Relaxed point defects in ZrC (Fm-3m)

Each is one defect in a periodic cell, named by the atoms that it adds and removes. Nearby atoms may have rearranged, and its site needn't be the most stable one. Unless it was free, the lattice is the bulk crystal's, which may come from another functional.

Cu in place of one Zr atom (C27CuZr26), relaxed in LDA:
54
Lattice="6.9625 0 -6.9625 -6.9625 -6.9625 0 0 6.9625 -6.9625" pbc="T T T"
Zr -2.301 0.003 -11.618
C 0.005 0.003 -11.575
Zr 0.005 2.308 -11.618
C 2.319 2.316 -11.609
C 4.653 4.651 -11.609
Zr -2.315 -2.317 -9.28
C 0.005 -2.319 -9.282
Zr 2.324 -2.317 -9.28
Zr -4.652 0.003 -9.266
C -2.316 0.003 -9.282
Zr 0.005 0.003 -9.297
C 2.326 0.002 -9.282
Zr -2.315 2.322 -9.28
C 0.005 2.324 -9.282
Zr 2.324 2.322 -9.28
C 4.653 2.317 -9.275
Zr 0.005 4.659 -9.266
C 2.319 4.651 -9.275
Cu 0.004 -6.955 -6.964
Zr -2.301 -4.655 -6.961
C 0.005 -4.612 -6.961
Zr -4.653 -2.303 -6.961
C -2.317 -2.319 -6.961
Zr 0.005 -2.334 -6.961
C 2.326 -2.319 -6.961
C -4.609 0.003 -6.961
Zr -2.332 0.003 -6.961
C 0.005 0.003 -6.961
Zr 2.341 0.002 -6.961
C 4.619 0.003 -6.961
Zr -4.652 2.308 -6.961
C -2.317 2.324 -6.961
Zr 0.005 2.339 -6.961
C 2.326 2.324 -6.961
C 0.005 4.616 -6.961
Zr -2.301 4.659 -6.961
Zr -6.958 -2.303 -4.656
Zr -4.652 0.003 -4.655
Zr -4.638 -4.64 -4.641
C -2.31 -4.646 -4.647
C -4.644 -2.312 -4.647
Zr -2.315 -2.317 -4.641
C 0.005 -2.319 -4.64
Zr 2.324 -2.317 -4.641
C -2.317 0.002 -4.64
Zr 0.005 0.003 -4.624
C 2.326 0.002 -4.639
Zr -2.315 2.322 -4.641
C 0.004 2.324 -4.64
Zr -6.958 -4.655 -2.304
C -4.644 -4.646 -2.312
C -2.309 -2.312 -2.312
Zr -2.301 0.003 -2.304
C 0.005 0.003 -2.346

Cu in place of one C atom (C26CuZr27), relaxed in LDA:
54
Lattice="6.9625 0 -6.9625 -6.9625 -6.9625 0 0 6.9625 -6.9625" pbc="T T T"
C -0.002 -0.002 -11.604
Cu 2.321 2.321 -11.604
C 4.644 4.644 -11.604
Zr 6.961 4.643 -11.604
Zr 4.643 6.961 -11.604
C 0.001 -2.322 -9.284
Zr 2.321 -2.319 -9.282
C -2.322 0.001 -9.284
Zr 0.001 0.001 -9.284
C 2.321 -0.002 -9.281
Zr -2.319 2.321 -9.282
C -0.002 2.321 -9.281
C 4.644 2.321 -9.281
Zr 6.961 2.321 -9.282
C 2.321 4.644 -9.281
Zr 4.641 4.641 -9.284
Zr 2.321 6.961 -9.282
Zr 2.321 2.321 -9.128
C -0.002 -4.642 -6.965
C -2.322 -2.322 -6.962
Zr 0.001 -2.322 -6.961
C 2.321 -2.319 -6.965
C -4.642 -0.002 -6.965
Zr -2.322 0.001 -6.961
C 0.001 0.001 -6.962
Zr 2.321 -0.001 -6.964
C 4.641 0.001 -6.962
C -2.319 2.321 -6.965
Zr -0.001 2.321 -6.964
C 2.321 2.321 -6.959
Zr 4.643 2.321 -6.964
C 0.001 4.641 -6.962
Zr 2.321 4.643 -6.964
C -2.324 -4.642 -4.642
Zr -0.155 -4.642 -4.642
C -4.642 -2.324 -4.642
Zr -2.319 -2.319 -4.642
C -0.002 -2.319 -4.642
Zr 2.321 -2.166 -4.642
Zr -4.642 -0.155 -4.642
C -2.319 -0.002 -4.642
Zr -0.001 -0.001 -4.642
C 2.321 0.003 -4.642
Zr -2.166 2.321 -4.642
C 0.003 2.321 -4.642
Zr 2.321 2.321 -4.642
C -4.642 -4.642 -2.324
C -2.322 -2.322 -2.322
Zr 0.001 -2.322 -2.322
Zr -2.322 0.001 -2.322
C 0.001 0.001 -2.322
Zr -4.642 -4.642 -0.155
Zr -6.961 -6.961 0.001
Zr -2.322 -2.322 0.001
